Relaxed crystal structures

HoPtAs (P63/mmc), relaxed in r2SCAN:
{"group": "P6_3/mmc", "cell": {"a": 4.258, "c": 15.149}, "sites": [["Ho", "2a", 0, 0, 0], ["Ho", "2b", 0, 0, 0.25], ["Pt", "4f", "1/3", "2/3", 0.136], ["As", "4f", "1/3", "2/3", 0.616]]}

Ho2RuPt (Fm-3m), relaxed in r2SCAN:
{"group": "Fm-3m", "cell": {"a": 6.808}, "sites": [["Ho", "8c", 0.25, 0.25, 0.25], ["Pt", "4a", 0, 0, 0], ["Ru", "4b", 0.5, 0.5, 0.5]]}

Ho2RuPt (P4/mmm), relaxed in r2SCAN:
{"group": "P4/mmm", "cell": {"a": 3.436, "c": 6.688}, "sites": [["Ho", "2h", 0.5, 0.5, 0.2442], ["Ru", "1a", 0, 0, 0], ["Pt", "1b", 0, 0, 0.5]]}

Ho3RuPt2 (P4/mmm), relaxed in r2SCAN:
{"group": "P4/mmm", "cell": {"a": 3.418, "c": 10.285}, "sites": [["Ho", "2h", 0.5, 0.5, 0.1605], ["Ho", "1d", 0.5, 0.5, 0.5], ["Ru", "1a", 0, 0, 0], ["Pt", "2g", 0, 0, 0.3323]]}

Ho2IrPt (P4/mmm), relaxed in r2SCAN:
{"group": "P4/mmm", "cell": {"a": 3.388, "c": 6.987}, "sites": [["Ho", "2h", 0.5, 0.5, 0.2447], ["Ir", "1a", 0, 0, 0], ["Pt", "1b", 0, 0, 0.5]]}

Ho2IrPt (P4/mmm), relaxed in PBEsol:
{"group": "P4/mmm", "cell": {"a": 3.373, "c": 6.871}, "sites": [["Ho", "2h", 0.5, 0.5, 0.2449], ["Ir", "1a", 0, 0, 0], ["Pt", "1b", 0, 0, 0.5]]}

Ho3Ir2Pt (P-3m1), relaxed in r2SCAN:
{"group": "P-3m1", "cell": {"a": 4.821, "c": 5.908}, "sites": [["Ho", "1b", 0, 0, 0.5], ["Ho", "2d", "1/3", "2/3", 0.8301], ["Ir", "2d", "1/3", "2/3", 0.3351], ["Pt", "1a", 0, 0, 0]]}

Ho3Ru2Pt (P-3m1), relaxed in PBEsol:
{"group": "P-3m1", "cell": {"a": 4.745, "c": 5.813}, "sites": [["Ho", "1b", 0, 0, 0.5], ["Ho", "2d", "1/3", "2/3", 0.8285], ["Ru", "2d", "1/3", "2/3", 0.3347], ["Pt", "1a", 0, 0, 0]]}

Ho2RuPt (I4/mmm), relaxed in r2SCAN:
{"group": "I4/mmm", "cell": {"a": 4.759, "c": 13.94}, "sites": [["Ho", "4c", 0, 0.5, 0], ["Ho", "4d", 0, 0.5, 0.25], ["Ru", "4e", 0, 0, 0.1236], ["Pt", "4e", 0, 0, 0.3728]]}

Ho2PtZn (Fm-3m), relaxed in r2SCAN:
{"group": "Fm-3m", "cell": {"a": 6.964}, "sites": [["Ho", "8c", 0.25, 0.25, 0.25], ["Pt", "4a", 0, 0, 0], ["Zn", "4b", 0.5, 0.5, 0.5]]}

Ho2RuPt (Immm), relaxed in r2SCAN:
{"group": "Immm", "cell": {"a": 4.849, "b": 14.632, "c": 6.677}, "sites": [["Ho", "4j", 0.5, 0, 0.2449], ["Ho", "8l", 0, 0.1659, 0.2477], ["Ru", "2a", 0, 0, 0], ["Ru", "4h", 0, 0.3358, 0.5], ["Pt", "2c", 0.5, 0.5, 0], ["Pt", "4g", 0, 0.3282, 0]]}

Ho2RuPt (P4/mmm), relaxed in r2SCAN:
{"group": "P4/mmm", "cell": {"a": 3.439, "c": 13.367}, "sites": [["Ho", "1c", 0.5, 0.5, 0], ["Ho", "2h", 0.5, 0.5, 0.2444], ["Ho", "1d", 0.5, 0.5, 0.5], ["Ru", "2g", 0, 0, 0.1272], ["Pt", "2g", 0, 0, 0.3753]]}

Ho2RuPt (P21/m), relaxed in r2SCAN:
{"group": "P2_1/m", "cell": {"a": 7.498, "b": 4.287, "c": 5.526, "beta": 86.7}, "sites": [["Ho", "2e", 0.1695, 0.25, 0.1261], ["Ho", "2e", 0.6875, 0.25, 0.3835], ["Pt", "2e", 0.0468, 0.25, 0.6504], ["Ru", "2e", 0.5276, 0.25, 0.9166]]}
